Relaxed structures from a DFT study of the intrinsic stacking fault on (111) in a random zinc-blende Zn0.833Mg0.167Se alloy

They can include metastable forms and reference structures, such as a clean host or a free molecule. Learned potentials proposed many of the starting structures, and made any amorphous part.

The alloy (Mg12Se72Zn60), relaxed in r2SCAN:
144
Lattice="12.1204 -6.9977 0 0 13.9954 0 2.0201 1.1663 19.8089" pbc="T T T"
Zn 8.038 -2.352 0.392
Mg 12.105 -2.314 0.394
Zn 2.049 1.107 0.413
Zn 6.087 1.119 0.437
Zn 10.094 1.202 0.384
Mg 4.066 4.672 0.445
Zn 12.126 4.678 0.423
Zn 10.06 8.138 0.388
Zn 2.019 8.218 0.396
Zn 6.047 8.185 0.41
Zn 4.035 11.663 0.409
Zn 8.113 4.66 0.457
Se 10.101 1.253 2.84
Se 10.028 8.145 2.846
Se 8.013 -2.383 2.851
Se 12.183 -2.284 2.926
Se 2.108 1.117 2.868
Se 6.075 1.139 2.901
Se 8.069 4.67 2.918
Se 12.133 4.684 2.89
Se 2.026 8.173 2.867
Se 6.027 8.155 2.875
Se 4.042 11.636 2.869
Se 4.043 4.657 2.99
Mg 12.137 -4.692 3.733
Zn 6.04 -1.195 3.704
Mg 10.07 -1.14 3.736
Zn 4.074 2.311 3.748
Zn 8.077 2.334 3.704
Zn 12.135 2.346 3.683
Zn 6.05 5.849 3.723
Zn 10.095 5.842 3.684
Zn 4.03 9.326 3.712
Zn 8.032 9.305 3.71
Zn 2.059 12.809 3.697
Zn 2.049 5.871 3.761
Se 12.126 2.256 6.148
Se 10.118 5.921 6.138
Se 6.078 -1.204 6.172
Se 8.093 2.246 6.171
Se 4.058 2.344 6.219
Se 2.001 5.837 6.22
Se 5.978 5.895 6.172
Se 4.02 9.341 6.184
Se 8.065 9.334 6.189
Se 2.117 12.864 6.156
Se 12.129 -4.656 6.288
Se 10.092 -1.212 6.284
Zn 6.061 1.111 6.988
Zn 10.124 1.12 7.016
Zn 2.042 1.165 7.023
Zn 4.017 4.692 7.019
Mg 8.062 4.683 6.986
Mg 12.154 4.667 7.018
Zn 2.026 8.155 7.03
Zn 6.035 8.198 7.017
Zn 10.084 8.2 7.047
Zn 4.073 11.658 7.017
Zn 8.065 -2.355 7.06
Zn 12.13 -2.328 7.075
Se 6.068 1.073 9.443
Se 8.092 -2.344 9.525
Se 12.143 -2.329 9.531
Se 1.946 1.099 9.473
Se 10.201 1.138 9.47
Se 4.038 4.748 9.483
Se 8.061 4.748 9.539
Se 2.035 8.18 9.499
Se 6.044 8.192 9.483
Se 10.074 8.169 9.515
Se 4.045 11.652 9.486
Se 12.104 4.66 9.587
Zn 12.103 -4.67 10.281
Zn 6.063 -1.21 10.335
Zn 10.12 -1.165 10.313
Mg 4.019 2.323 10.303
Mg 8.11 2.321 10.319
Zn 2.021 5.865 10.341
Zn 6.042 5.889 10.344
Zn 4.04 9.341 10.319
Zn 8.054 9.324 10.317
Zn 2.032 12.793 10.333
Zn 12.159 2.327 10.352
Zn 10.086 5.854 10.366
Se 12.17 -4.638 12.728
Se 6.08 -1.161 12.804
Se 10.104 -1.07 12.774
Se 12.147 2.338 12.808
Se 2.024 5.846 12.807
Se 6.022 5.819 12.809
Se 10.025 5.798 12.819
Se 4.038 9.331 12.78
Se 7.997 9.294 12.768
Se 2.114 12.792 12.786
Se 4.045 2.325 12.863
Se 8.085 2.329 12.871
Mg 10.08 -3.479 13.606
Zn 12.135 0.02 13.632
Zn 2.023 3.51 13.609
Zn 6.064 3.488 13.629
Zn 10.121 3.473 13.63
Zn 4.032 7.022 13.614
Zn 8.023 6.991 13.618
Mg 12.14 6.979 13.636
Zn 2.044 10.49 13.619
Zn 6.031 10.506 13.61
Zn 4.077 -0.005 13.656
Zn 8.08 0.01 13.651
Se 4.029 0.002 16.119
Se 8.098 -0.017 16.113
Se 12.139 -0.018 16.1
Se 1.911 3.448 16.064
Se 6.078 3.422 16.069
Se 10.212 3.441 16.083
Se 4.035 7.084 16.071
Se 8.058 7.074 16.08
Se 2.034 10.529 16.082
Se 6.045 10.545 16.075
Se 10.061 -3.504 16.161
Se 12.098 6.995 16.193
Zn 8.056 -2.331 16.938
Zn 12.072 -2.343 16.925
Zn 6.071 1.123 16.921
Zn 10.127 1.133 16.927
Mg 4.006 4.649 16.872
Mg 8.136 4.654 16.917
Zn 2.01 8.214 16.891
Zn 6.047 8.238 16.897
Zn 4.036 11.677 16.928
Zn 2.005 1.154 16.954
Zn 12.154 4.663 16.95
Zn 10.076 8.173 16.965
Se 2.022 8.261 19.349
Se 12.042 -2.373 19.378
Se 8.049 -2.332 19.392
Se 6.09 1.146 19.388
Se 10.12 1.145 19.397
Se 2.015 1.17 19.418
Se 4.05 4.581 19.407
Se 12.136 4.69 19.409
Se 10.061 8.14 19.421
Se 6.047 8.242 19.36
Se 4.035 11.699 19.393
Se 8.169 4.61 19.465

The alloy (Mg12Se72Zn60), relaxed in r2SCAN:
144
Lattice="12.1204 -6.9977 0 0 13.9954 0 -2.0201 1.1663 19.8065" pbc="T T T"
Zn 8.037 -2.351 0.393
Zn 2.044 1.101 0.417
Zn 6.089 1.118 0.428
Zn 10.098 1.202 0.384
Mg -0.019 4.679 0.39
Zn 10.06 8.135 0.399
Zn 2.015 8.224 0.399
Zn 6.043 8.187 0.408
Zn 0.005 11.674 0.41
Zn 4.032 11.665 0.416
Mg 4.066 4.672 0.471
Zn 8.115 4.66 0.451
Se 10.11 1.255 2.84
Se 8.013 -2.381 2.853
Se 2.102 1.102 2.872
Se 6.085 1.133 2.89
Se 0.054 4.704 2.921
Se 8.083 4.67 2.91
Se 10.031 8.136 2.86
Se 2.018 8.189 2.871
Se 6.025 8.159 2.871
Se 4.038 11.638 2.878
Se 0.013 11.678 2.873
Se 4.048 4.657 3.023
Zn 6.039 -1.196 3.71
Mg 10.069 -1.135 3.735
Mg 0.019 2.302 3.749
Zn 4.079 2.283 3.734
Zn 8.083 2.334 3.692
Zn 10.112 5.826 3.694
Zn 2.029 5.884 3.741
Zn 6.078 5.857 3.72
Zn 4.03 9.327 3.72
Zn 8.031 9.305 3.705
Zn 0.009 9.363 3.704
Zn 2.043 12.793 3.709
Se 8.085 -4.653 6.18
Se 6.059 -1.218 6.18
Se 4.057 2.235 6.195
Se 8.089 2.256 6.154
Se 1.923 5.905 6.188
Se 6.088 5.927 6.165
Se 10.201 5.873 6.153
Se -0.022 9.347 6.18
Se 4.026 9.336 6.192
Se 2.042 12.796 6.176
Se 10.074 -1.168 6.285
Se 0.019 2.351 6.308
Zn 10.094 -5.826 7.014
Zn 8.066 -2.346 7.049
Zn 2.029 1.103 7.022
Zn 6.094 1.095 6.994
Zn 10.107 1.163 7.047
Mg 4.018 4.686 6.978
Mg 8.125 4.667 7.024
Zn 1.991 8.208 7.024
Zn 6.059 8.217 7.027
Zn 0.036 11.662 7.018
Zn 4.044 11.65 7.03
Zn -0.023 4.701 7.071
Se 4.059 -2.339 9.501
Se 8.09 -2.338 9.51
Se 2.033 1.069 9.47
Se 6.165 1.123 9.452
Se 10.117 1.187 9.512
Se 4.019 4.749 9.535
Se 0 4.754 9.524
Se 10.005 8.098 9.466
Se 2.005 8.197 9.489
Se 6.037 8.175 9.498
Se 0.005 11.655 9.487
Se 8.062 4.657 9.59
Zn 6.079 -1.17 10.314
Zn 10.086 -1.134 10.336
Mg -0.031 2.316 10.297
Mg 4.083 2.32 10.314
Zn 8.113 2.322 10.35
Zn 10.107 5.798 10.331
Zn 0.003 9.345 10.326
Zn 4.02 9.332 10.305
Zn 8.054 9.328 10.29
Zn 2.029 12.777 10.337
Zn 2.011 5.896 10.357
Zn 6.044 5.859 10.355
Se 8.128 -4.634 12.733
Se 2.042 -1.166 12.805
Se 10.097 -1.152 12.805
Se 6.063 -1.069 12.772
Se 8.101 2.338 12.807
Se 1.984 5.822 12.819
Se 5.983 5.803 12.811
Se 10.193 5.795 12.784
Se -0.003 9.331 12.784
Se 3.959 9.297 12.758
Se 0.002 2.323 12.86
Se 4.046 2.33 12.868
Mg 6.037 -3.477 13.607
Zn 10.104 -3.486 13.611
Zn 4.039 0.011 13.649
Zn 8.092 0.021 13.633
Zn 2.022 3.486 13.625
Zn 6.078 3.478 13.628
Zn 10.121 3.492 13.614
Zn -0.012 7.019 13.614
Zn 3.986 6.996 13.619
Mg 8.098 6.98 13.632
Zn 1.993 10.502 13.612
Zn 0.038 -0.006 13.652
Se 9.995 -3.547 16.066
Se 4.06 -0.016 16.111
Se 8.1 -0.019 16.1
Se 2.039 3.421 16.067
Se 6.17 3.443 16.081
Se 10.116 3.53 16.078
Se -0.005 7.081 16.071
Se 4.02 7.076 16.081
Se 2.008 10.541 16.076
Se -0.01 13.997 16.116
Se 8.058 6.996 16.189
Se 6.022 10.493 16.161
Zn 8.033 -2.345 16.926
Zn 2.032 1.122 16.919
Zn 6.089 1.135 16.923
Zn 10.092 1.217 16.89
Mg -0.029 4.648 16.879
Mg 4.094 4.656 16.918
Zn 8.115 4.663 16.943
Zn 2.007 8.234 16.901
Zn 10.086 8.152 16.949
Zn -0.002 11.676 16.921
Zn 4.016 11.666 16.939
Zn 6.039 8.175 16.966
Se 10.103 1.26 19.348
Se 10.092 -5.828 19.413
Se 7.998 -2.378 19.379
Se 2.047 1.146 19.387
Se 6.083 1.145 19.393
Se 0.015 4.579 19.416
Se 8.095 4.688 19.399
Se 6.02 8.143 19.421
Se 2.002 8.238 19.366
Se -0.004 11.701 19.386
Se 4.006 11.666 19.392
Se 4.125 4.613 19.466

The alloy (Mg12Se72Zn60), relaxed in r2SCAN:
144
Lattice="12.1204 -6.9977 0 0 13.9954 0 0 -2.3326 19.8077" pbc="T T T"
Zn 8.037 -2.356 0.392
Zn 4.029 -2.333 0.422
Mg 12.11 -2.317 0.39
Zn 2.047 1.099 0.407
Zn 6.089 1.117 0.445
Zn 10.096 1.203 0.396
Mg 4.071 4.678 0.447
Zn 8.114 4.668 0.438
Zn 10.062 8.131 0.395
Zn 2.017 8.216 0.394
Zn 6.046 8.178 0.412
Zn 0.003 11.68 0.42
Se 10.035 -5.865 2.856
Se 4.028 -2.357 2.886
Se 8.013 -2.389 2.851
Se 2.103 1.105 2.86
Se 6.078 1.142 2.912
Se 10.108 1.262 2.855
Se 0.075 4.712 2.921
Se 8.074 4.695 2.893
Se 6.03 8.142 2.877
Se 2.025 8.174 2.863
Se 0.006 11.697 2.886
Se 4.056 4.678 2.992
Zn 8.035 -4.702 3.699
Zn 2.039 -1.186 3.729
Zn 6.039 -1.206 3.708
Mg 10.077 -1.147 3.72
Mg 0.02 2.304 3.728
Zn 4.057 2.325 3.712
Zn 8.079 2.377 3.679
Zn 10.09 5.828 3.719
Zn 4.035 9.317 3.701
Zn 0.031 9.37 3.68
Zn 6.073 5.842 3.757
Zn 2.053 5.875 3.767
Se 8.092 2.421 6.135
Se 0.094 9.37 6.143
Se 8.078 -4.711 6.175
Se 6.071 -1.257 6.173
Se 2.036 -1.15 6.202
Se 3.946 2.382 6.167
Se 6.055 5.843 6.22
Se 10.109 5.845 6.189
Se 2.001 5.854 6.227
Se 4.059 9.298 6.169
Se 12.101 -4.674 6.281
Se 10.101 -1.235 6.26
Zn 10.086 -5.84 7.048
Zn 4.034 -2.384 6.982
Zn 8.089 -2.407 7.018
Zn 2 1.178 7.049
Mg 6.036 1.182 6.986
Mg 10.133 1.193 7.047
Zn 4.019 4.69 7.017
Zn 8.085 4.705 7.025
Zn 2.053 8.178 7.029
Zn 6.065 8.163 7.036
Zn 0.01 11.672 6.984
Zn 0.013 4.649 7.072
Se 4.041 -2.424 9.438
Se 12.036 4.603 9.442
Se 10.106 -5.836 9.509
Se 8.169 -2.38 9.472
Se 2.021 1.241 9.505
Se 6.043 1.248 9.54
Se 0.019 4.676 9.533
Se 4.027 4.687 9.485
Se 8.062 4.67 9.497
Se 2.024 8.159 9.495
Se 6.076 8.159 9.506
Se 10.083 1.165 9.608
Zn 8.096 -4.674 10.325
Zn 12.11 -4.647 10.337
Mg 1.989 -1.187 10.304
Mg 6.085 -1.182 10.318
Zn 10.129 -1.18 10.348
Zn 2.028 5.843 10.327
Zn 6.041 5.828 10.299
Zn 10.082 5.827 10.278
Zn 0.011 9.307 10.334
Zn 4.048 9.29 10.331
Zn 4.027 2.387 10.353
Zn 8.064 2.36 10.367
Se 10.151 5.857 12.724
Se 12.119 -4.657 12.806
Se 8.085 -4.574 12.781
Se 10.122 -1.163 12.809
Se 4 2.319 12.816
Se 8.001 2.302 12.819
Se 2.021 5.833 12.786
Se 5.98 5.797 12.754
Se 0.096 9.297 12.786
Se 4.064 9.335 12.801
Se 2.023 -1.178 12.863
Se 6.064 -1.172 12.871
Zn 10.115 -3.479 13.636
Zn 0.002 0.008 13.611
Zn 4.042 -0.013 13.629
Zn 8.099 -0.025 13.63
Zn 2.007 3.521 13.612
Zn 6.001 3.496 13.616
Mg 10.119 3.479 13.632
Zn 0.022 6.991 13.613
Zn 4.016 7.007 13.609
Mg 8.06 7.012 13.606
Zn 6.061 -3.49 13.655
Zn 2.062 10.489 13.658
Se 12.012 -7.047 16.065
Se 6.081 -3.515 16.117
Se 10.119 -3.517 16.104
Se 4.058 -0.077 16.069
Se 8.191 -0.056 16.083
Se 2.013 3.585 16.07
Se 6.038 3.578 16.077
Se 0.016 7.032 16.079
Se 4.027 7.049 16.074
Se 2.012 10.5 16.12
Se 10.078 3.496 16.188
Se 8.041 6.997 16.16
Zn 10.053 -5.842 16.929
Zn 4.055 -2.376 16.924
Zn 8.109 -2.363 16.932
Zn 12.11 -2.28 16.891
Mg 1.988 1.151 16.874
Mg 6.115 1.157 16.916
Zn 10.136 1.164 16.948
Zn 4.027 4.74 16.892
Zn 12.105 4.652 16.947
Zn 2.017 8.179 16.928
Zn 6.035 8.167 16.945
Zn 8.057 4.678 16.958
Se -0.001 4.76 19.349
Se 10.023 -5.878 19.383
Se 4.073 -2.356 19.392
Se 8.103 -2.355 19.403
Se 2.037 1.078 19.409
Se 10.117 1.189 19.406
Se 8.042 4.648 19.411
Se 4.025 4.744 19.354
Se 12.113 4.668 19.409
Se 2.013 8.201 19.394
Se 6.024 8.163 19.4
Se 6.149 1.108 19.463

The alloy (Mg12Se72Zn60), relaxed in r2SCAN:
144
Lattice="12.1204 -6.9977 0 0 13.9954 0 -2.0201 1.1663 19.8079" pbc="T T T"
Zn 8.038 -2.348 0.398
Zn 2.041 1.098 0.408
Zn 6.083 1.117 0.423
Zn 10.1 1.201 0.374
Mg -0.014 4.681 0.408
Zn 8.113 4.662 0.449
Zn 10.06 8.135 0.389
Zn 2.024 8.215 0.391
Zn 6.048 8.184 0.407
Zn -0.001 11.674 0.42
Zn 4.032 11.665 0.423
Mg 4.071 4.672 0.465
Se 10.112 1.256 2.828
Se 10.027 8.141 2.848
Se 8.012 -2.372 2.86
Se 2.09 1.099 2.861
Se 6.066 1.138 2.885
Se 0.069 4.714 2.943
Se 8.073 4.672 2.909
Se 2.036 8.173 2.86
Se 6.031 8.158 2.871
Se 4.034 11.644 2.887
Se -0.005 11.678 2.886
Se 4.061 4.659 3.016
Zn 6.037 -1.185 3.712
Mg 10.074 -1.128 3.732
Mg 0.012 2.3 3.736
Zn 4.055 2.295 3.722
Zn 8.074 2.33 3.66
Zn 10.087 5.838 3.697
Zn 6.077 5.86 3.734
Zn 0.03 9.345 3.675
Zn 4.036 9.327 3.707
Zn 8.034 9.31 3.698
Zn 2.03 12.794 3.705
Zn 2.06 5.877 3.76
Se 8.084 2.245 6.111
Se 0.084 9.276 6.136
Se 8.075 -4.632 6.17
Se 6.054 -1.18 6.179
Se 3.959 2.266 6.179
Se 2.039 5.847 6.214
Se 6.079 5.929 6.184
Se 10.094 5.91 6.156
Se 4.053 9.341 6.174
Se 2 12.798 6.167
Se 10.108 -1.155 6.279
Se -0.019 2.332 6.29
Zn 6.057 -3.496 7.011
Zn 10.072 -3.483 7.038
Zn 4.013 -0.061 6.993
Zn 8.064 -0.028 7.036
Zn 2.007 3.518 7.01
Mg 6.052 3.5 6.986
Mg 10.127 3.489 6.993
Zn 4.045 7.031 7.02
Zn 8.094 7.058 7.024
Zn 2.04 10.481 6.997
Zn 0.01 13.978 7.022
Zn 0.028 6.991 7.051
Se 10.013 -3.439 9.483
Se 4.027 -0.09 9.454
Se 8.06 0.022 9.502
Se 6.162 3.543 9.533
Se 2.034 3.587 9.461
Se -0.007 7.011 9.517
Se 4.053 7.005 9.488
Se 8.104 7.005 9.5
Se 2.013 10.465 9.469
Se 6.037 10.492 9.484
Se 0.016 13.901 9.476
Se 10.118 3.479 9.551
Zn 6.061 -1.174 10.307
Zn 10.075 -1.131 10.329
Mg -0.023 2.332 10.297
Mg 4.073 2.322 10.319
Zn 10.113 5.805 10.329
Zn 2.025 5.879 10.333
Zn 6.071 5.86 10.329
Zn 0.014 9.329 10.344
Zn 4.02 9.323 10.296
Zn 8.053 9.339 10.288
Zn 2.028 12.767 10.327
Zn 8.118 2.328 10.37
Se 8.126 -4.628 12.735
Se 2.041 -1.165 12.801
Se 10.104 -1.151 12.803
Se 6.064 -1.062 12.769
Se 8.109 2.34 12.825
Se 1.99 5.812 12.804
Se 5.979 5.796 12.79
Se 10.186 5.795 12.786
Se 0.007 9.328 12.803
Se 3.957 9.297 12.754
Se 0.001 2.323 12.862
Se 4.041 2.327 12.874
Mg 6.033 -3.472 13.6
Zn 10.103 -3.484 13.613
Zn 8.099 0.018 13.637
Zn 2.019 3.485 13.631
Zn 6.077 3.476 13.626
Zn 10.129 3.493 13.626
Zn -0.001 7.013 13.615
Zn 3.987 6.995 13.609
Mg 8.087 6.981 13.62
Zn 1.999 10.507 13.621
Zn 0.033 -0.008 13.65
Zn 4.038 0.008 13.653
Se 9.992 -3.547 16.069
Se 4.059 -0.016 16.113
Se 8.1 -0.019 16.103
Se 2.035 3.422 16.072
Se 6.168 3.445 16.079
Se 10.118 3.532 16.087
Se -0.001 7.077 16.072
Se 4.021 7.076 16.07
Se 2.009 10.546 16.084
Se -0.012 13.996 16.114
Se 8.054 6.995 16.179
Se 6.021 10.497 16.158
Zn 8.032 -2.343 16.93
Zn 2.029 1.121 16.918
Zn 6.087 1.137 16.923
Zn 10.095 1.214 16.89
Mg -0.033 4.648 16.886
Mg 4.093 4.658 16.914
Zn 8.113 4.666 16.942
Zn 10.082 8.149 16.944
Zn 2.011 8.234 16.895
Zn -0.001 11.679 16.932
Zn 4.019 11.668 16.946
Zn 6.038 8.177 16.957
Se 10.108 1.256 19.347
Se 8.002 -2.373 19.385
Se 2.045 1.142 19.384
Se 6.082 1.145 19.393
Se 0.014 4.579 19.422
Se 8.094 4.689 19.399
Se 6.022 8.142 19.413
Se 2.011 8.235 19.358
Se 10.089 8.163 19.408
Se -0.005 11.7 19.397
Se 4.009 11.667 19.4
Se 4.127 4.611 19.461

The alloy (Mg12Se72Zn60), relaxed in r2SCAN:
144
Lattice="12.1204 -6.9977 0 0 13.9954 0 0 -2.3326 19.8085" pbc="T T T"
Zn 4.029 -2.329 0.429
Zn 8.035 -2.348 0.4
Mg 12.108 -2.314 0.399
Zn 2.04 1.096 0.405
Zn 6.084 1.117 0.426
Zn 10.098 1.203 0.377
Zn 8.114 4.663 0.448
Zn 10.059 8.136 0.386
Zn 2.021 8.214 0.392
Zn 6.05 8.184 0.405
Zn -0.001 11.675 0.424
Mg 4.072 4.675 0.456
Se 10.031 -5.859 2.844
Se 10.108 1.253 2.832
Se 4.031 -2.35 2.893
Se 8.008 -2.372 2.861
Se 2.092 1.093 2.857
Se 6.067 1.137 2.888
Se 0.072 4.718 2.931
Se 8.075 4.673 2.908
Se 12.119 4.68 2.892
Se 2.032 8.166 2.862
Se 6.038 8.155 2.869
Se 4.064 4.665 3.004
Zn 8.042 -4.687 3.694
Zn 2.029 -1.201 3.725
Zn 6.034 -1.185 3.723
Mg 10.075 -1.136 3.728
Mg 0.017 2.306 3.716
Zn 4.053 2.303 3.704
Zn 8.072 2.335 3.666
Zn 10.089 5.835 3.702
Zn 6.08 5.857 3.736
Zn 0.026 9.343 3.675
Zn 4.037 9.322 3.691
Zn 2.063 5.869 3.766
Se 8.079 2.258 6.119
Se 0.075 9.274 6.136
Se 8.093 -4.632 6.166
Se 1.996 -1.191 6.193
Se 6.051 -1.178 6.193
Se 3.952 2.287 6.155
Se 2.043 5.83 6.222
Se 6.08 5.92 6.186
Se 10.094 5.907 6.161
Se 4.055 9.33 6.153
Se 12.109 -4.647 6.266
Se 10.114 -1.173 6.275
Zn 12.114 -6.976 7.014
Zn 6.061 -3.517 6.985
Zn 4.014 -0.016 6.986
Zn 8.082 -0.023 7.018
Zn 2.007 3.502 7.044
Mg 6.034 3.493 7.005
Mg 10.126 3.489 7.015
Zn 0.03 6.982 7.035
Zn 4.045 7.028 7.015
Zn 8.09 7.061 7.018
Zn 2.046 10.463 6.983
Zn 10.092 -3.497 7.061
Se 6.05 -3.585 9.447
Se 4.039 0.082 9.441
Se 2.035 10.41 9.448
Se 12.043 -6.945 9.467
Se 10.085 -3.486 9.519
Se 8.166 0.05 9.475
Se 2.013 3.51 9.513
Se 0.021 6.987 9.497
Se 4.037 6.976 9.483
Se 8.062 6.999 9.493
Se 6.066 3.502 9.563
Se 10.117 3.498 9.582
Zn 8.078 -4.669 10.315
Zn 12.104 -4.64 10.33
Mg 1.996 -1.173 10.305
Mg 6.086 -1.171 10.299
Zn 10.132 -1.158 10.32
Zn 4.03 2.366 10.349
Zn 2.027 5.833 10.324
Zn 6.044 5.835 10.32
Zn 10.081 5.853 10.304
Zn 0.029 9.298 10.329
Zn 4.043 9.284 10.32
Zn 8.082 2.34 10.364
Se 10.148 5.878 12.749
Se 8.082 -4.558 12.774
Se 10.129 -1.151 12.79
Se 0.004 2.346 12.803
Se 4.002 2.307 12.816
Se 7.998 2.283 12.816
Se 2.022 5.829 12.788
Se 5.977 5.803 12.774
Se 0.098 9.287 12.785
Se 4.061 9.336 12.796
Se 2.02 -1.178 12.868
Se 6.062 -1.17 12.859
Zn 6.055 -3.485 13.65
Zn 10.119 -3.47 13.623
Zn 0.006 0.018 13.625
Zn 4.042 -0.021 13.635
Zn 8.1 -0.038 13.632
Zn 2.014 3.518 13.614
Zn 6.002 3.492 13.613
Mg 10.115 3.48 13.608
Zn 0.026 6.987 13.621
Zn 4.011 7.012 13.618
Mg 8.053 7.031 13.612
Zn 2.058 10.486 13.656
Se 12.015 -7.044 16.077
Se 6.078 -3.515 16.111
Se 10.121 -3.516 16.093
Se 4.059 -0.081 16.074
Se 8.192 -0.061 16.082
Se 2.018 3.581 16.071
Se 6.04 3.575 16.074
Se 0.016 7.029 16.083
Se 4.025 7.048 16.081
Se 2.009 10.495 16.118
Se 10.076 3.495 16.171
Se 8.04 6.999 16.167
Zn 10.053 -5.838 16.93
Zn 4.05 -2.381 16.922
Zn 8.109 -2.368 16.925
Zn 12.113 -2.285 16.888
Mg 1.992 1.15 16.885
Mg 6.117 1.156 16.914
Zn 10.134 1.167 16.941
Zn 12.101 4.648 16.944
Zn 4.03 4.737 16.894
Zn 2.016 8.178 16.934
Zn 6.035 8.169 16.947
Zn 8.06 4.675 16.955
Se 0.004 4.758 19.345
Se 10.02 -5.869 19.385
Se 4.066 -2.357 19.386
Se 8.101 -2.354 19.394
Se 2.036 1.08 19.42
Se 10.115 1.191 19.399
Se 8.042 4.643 19.41
Se 4.029 4.741 19.357
Se 12.108 4.664 19.408
Se 2.013 8.201 19.401
Se 6.024 8.17 19.402
Se 6.149 1.112 19.461

The alloy (Mg12Se72Zn60), relaxed in r2SCAN:
144
Lattice="12.1204 -6.9977 0 0 13.9954 0 2.0201 1.1663 19.8067" pbc="T T T"
Zn 8.036 -2.348 0.396
Mg 12.105 -2.316 0.406
Zn 2.039 1.097 0.408
Zn 6.082 1.118 0.427
Zn 10.097 1.201 0.381
Zn 12.119 4.677 0.422
Zn 10.058 8.137 0.385
Zn 2.023 8.213 0.39
Zn 6.049 8.185 0.405
Zn 4.028 11.664 0.423
Mg 4.07 4.671 0.464
Zn 8.114 4.662 0.455
Se 10.111 1.253 2.836
Se 10.028 8.141 2.844
Se 8.014 -2.37 2.857
Se 12.194 -2.283 2.941
Se 2.091 1.096 2.861
Se 6.068 1.14 2.889
Se 8.077 4.672 2.916
Se 12.118 4.68 2.889
Se 2.039 8.169 2.858
Se 6.036 8.161 2.869
Se 4.028 11.643 2.886
Se 4.064 4.658 3.014
Mg 12.133 -4.698 3.727
Zn 6.033 -1.187 3.702
Mg 10.078 -1.135 3.737
Zn 4.053 2.294 3.723
Zn 8.075 2.331 3.677
Zn 12.154 2.344 3.67
Zn 10.092 5.842 3.7
Zn 6.079 5.863 3.73
Zn 4.038 9.325 3.704
Zn 8.039 9.313 3.698
Zn 2.027 12.795 3.717
Zn 2.065 5.874 3.763
Se 8.082 2.241 6.134
Se 12.211 2.274 6.129
Se 6.043 -1.187 6.164
Se 3.947 2.264 6.179
Se 2.045 5.841 6.217
Se 6.078 5.934 6.177
Se 10.101 5.92 6.159
Se 4.054 9.336 6.169
Se 8.082 9.368 6.171
Se 1.991 12.801 6.183
Se 12.096 -4.668 6.279
Se 10.116 -1.175 6.285
Zn 4.015 -0.061 6.994
Zn 8.059 -0.058 7.017
Zn 12.152 -0.01 7.043
Zn 1.989 3.511 7.013
Mg 6.033 3.508 6.977
Mg 10.143 3.497 6.979
Zn 4.047 7.031 7.03
Zn 8.092 7.062 7.013
Zn 2.045 10.477 6.996
Zn 6.057 10.495 7
Zn 10.083 -3.5 7.068
Zn 12.126 6.998 7.05
Se 10.069 -3.505 9.527
Se 4.05 -0.086 9.456
Se 8.057 -0.078 9.473
Se 12.117 0.021 9.507
Se 10.2 3.541 9.528
Se 1.948 3.565 9.467
Se 6.064 3.584 9.518
Se 4.035 7.011 9.5
Se 8.093 7.006 9.484
Se 12.14 6.993 9.517
Se 2.038 10.476 9.467
Se 6.052 10.47 9.47
Zn 12.108 -4.654 10.28
Zn 6.054 -1.223 10.327
Zn 10.102 -1.161 10.306
Mg 4.007 2.326 10.324
Mg 8.115 2.33 10.342
Zn 12.171 2.336 10.345
Zn 2.008 5.865 10.335
Zn 6.063 5.889 10.342
Zn 10.106 5.855 10.336
Zn 4.042 9.332 10.313
Zn 8.049 9.317 10.312
Zn 2.039 12.786 10.304
Se 12.174 -4.629 12.731
Se 6.079 -1.164 12.801
Se 10.107 -1.057 12.77
Se 12.156 2.346 12.805
Se 2.027 5.845 12.806
Se 6.028 5.819 12.812
Se 10.016 5.796 12.795
Se 4.039 9.331 12.779
Se 7.992 9.297 12.766
Se 2.11 12.784 12.766
Se 4.038 2.32 12.881
Se 8.085 2.329 12.891
Mg 10.077 -3.471 13.592
Zn 12.141 0.027 13.63
Zn 2.022 3.515 13.622
Zn 6.06 3.489 13.635
Zn 10.126 3.476 13.627
Zn 4.037 7.022 13.613
Zn 8.026 6.995 13.619
Mg 12.134 6.977 13.609
Zn 2.05 10.491 13.623
Zn 6.029 10.507 13.616
Zn 4.07 -0.016 13.652
Zn 8.078 0.007 13.656
Se 4.027 -0.002 16.116
Se 8.099 -0.017 16.116
Se 12.141 -0.015 16.097
Se 6.076 3.424 16.076
Se 10.214 3.445 16.08
Se 1.912 3.453 16.075
Se 4.038 7.082 16.07
Se 8.063 7.074 16.077
Se 2.038 10.53 16.084
Se 6.047 10.545 16.079
Se 10.062 -3.499 16.153
Se 12.098 6.995 16.171
Zn 8.058 -2.33 16.943
Zn 12.07 -2.34 16.927
Zn 6.069 1.121 16.918
Zn 10.128 1.137 16.923
Zn 2.001 1.151 16.943
Mg 4.008 4.652 16.886
Mg 8.137 4.655 16.916
Zn 12.156 4.668 16.944
Zn 2.013 8.214 16.889
Zn 6.051 8.235 16.894
Zn 4.038 11.677 16.933
Zn 10.082 8.177 16.954
Se 2.023 8.255 19.347
Se 12.04 -2.371 19.382
Se 8.045 -2.328 19.397
Se 6.085 1.142 19.385
Se 10.12 1.146 19.393
Se 2.007 1.165 19.407
Se 4.053 4.579 19.421
Se 12.134 4.689 19.401
Se 10.062 8.141 19.41
Se 6.05 8.235 19.357
Se 4.032 11.698 19.397
Se 8.168 4.612 19.463
